Relaxed surfaces of NaLaCu2P2 (P-3m1)

Miller indices refer to the conventional cell with roughly a = 4.1 Å, c = 8.0 Å. A slab's termination, or an adsorbate's site, needn't be the most stable one. Unless it was free, the lattice is the bulk crystal's, which may come from another functional.

A (0001) slab (4 Cu, 2 La, 2 Na and 4 P atoms), relaxed in RPBE:
12
Lattice="4.1163 0 0 0 7.1296 0 0 0 23.9181" pbc="T T F"
Na 0 7.078 8.209
Cu 0 2.425 9.799
P 2.058 1.182 9.919
Cu 2.058 5.906 9.903
P 0 4.766 10.095
La 2.058 3.538 11.922
La 0 0.026 11.996
P 2.058 5.929 13.823
P 0 2.382 13.999
Cu 0 4.789 14.015
Cu 2.058 1.139 14.12
Na 2.058 3.616 15.709

A (0001) slab with CO added as an adsorbate (1 C, 8 Cu, 4 La, 4 Na, 1 O and 8 P atoms), relaxed in RPBE with the first 14 atoms held:
26
Lattice="4.1163 7.1296 0 -4.1163 7.1296 0 0 0 23.9181" pbc="T T F"
Na 0 7.078 6.959
Na 0 14.208 6.959
Cu 0 2.425 8.549
Cu 0 9.555 8.549
Cu -2.058 5.906 8.653
Cu 2.058 5.906 8.653
P -2.058 8.312 8.669
P 2.058 8.312 8.669
P 0 4.766 8.845
P 0 11.895 8.845
La 0 0.026 10.746
La 0 7.156 10.746
La -2.058 10.668 10.672
La 2.058 10.668 10.672
P -2.058 5.9 12.546
P 2.058 5.934 12.577
P -0.01 2.388 12.692
P 0.01 9.518 12.691
Cu 0.007 4.781 12.767
Cu -0.007 11.91 12.768
Cu 2.058 8.276 12.858
Cu -2.059 8.211 13.233
Na -2.058 3.596 14.466
Na 2.057 3.666 14.492
C -2.045 7.802 15.055
O -2.028 7.311 16.112

A (0001) slab (8 Cu, 4 La, 4 Na and 8 P atoms), relaxed in RPBE with the first 14 atoms held:
24
Lattice="4.1163 7.1296 0 -4.1163 7.1296 0 0 0 23.9181" pbc="T T F"
Na 0 7.078 6.959
Na 0 14.208 6.959
Cu 0 2.425 8.549
Cu 0 9.555 8.549
Cu -2.058 5.906 8.653
Cu 2.058 5.906 8.653
P -2.058 8.312 8.669
P 2.058 8.312 8.669
P 0 4.766 8.845
P 0 11.895 8.845
La 0 0.026 10.746
La 0 7.156 10.746
La -2.058 10.668 10.672
La 2.058 10.668 10.672
P -2.058 5.928 12.572
P 2.058 5.927 12.573
P 0 2.38 12.753
Cu 0 4.785 12.766
P 0 9.51 12.752
Cu 0 11.915 12.766
Cu -2.059 8.27 12.871
Cu 2.058 8.269 12.871
Na -2.058 3.617 14.462
Na 2.057 3.62 14.462
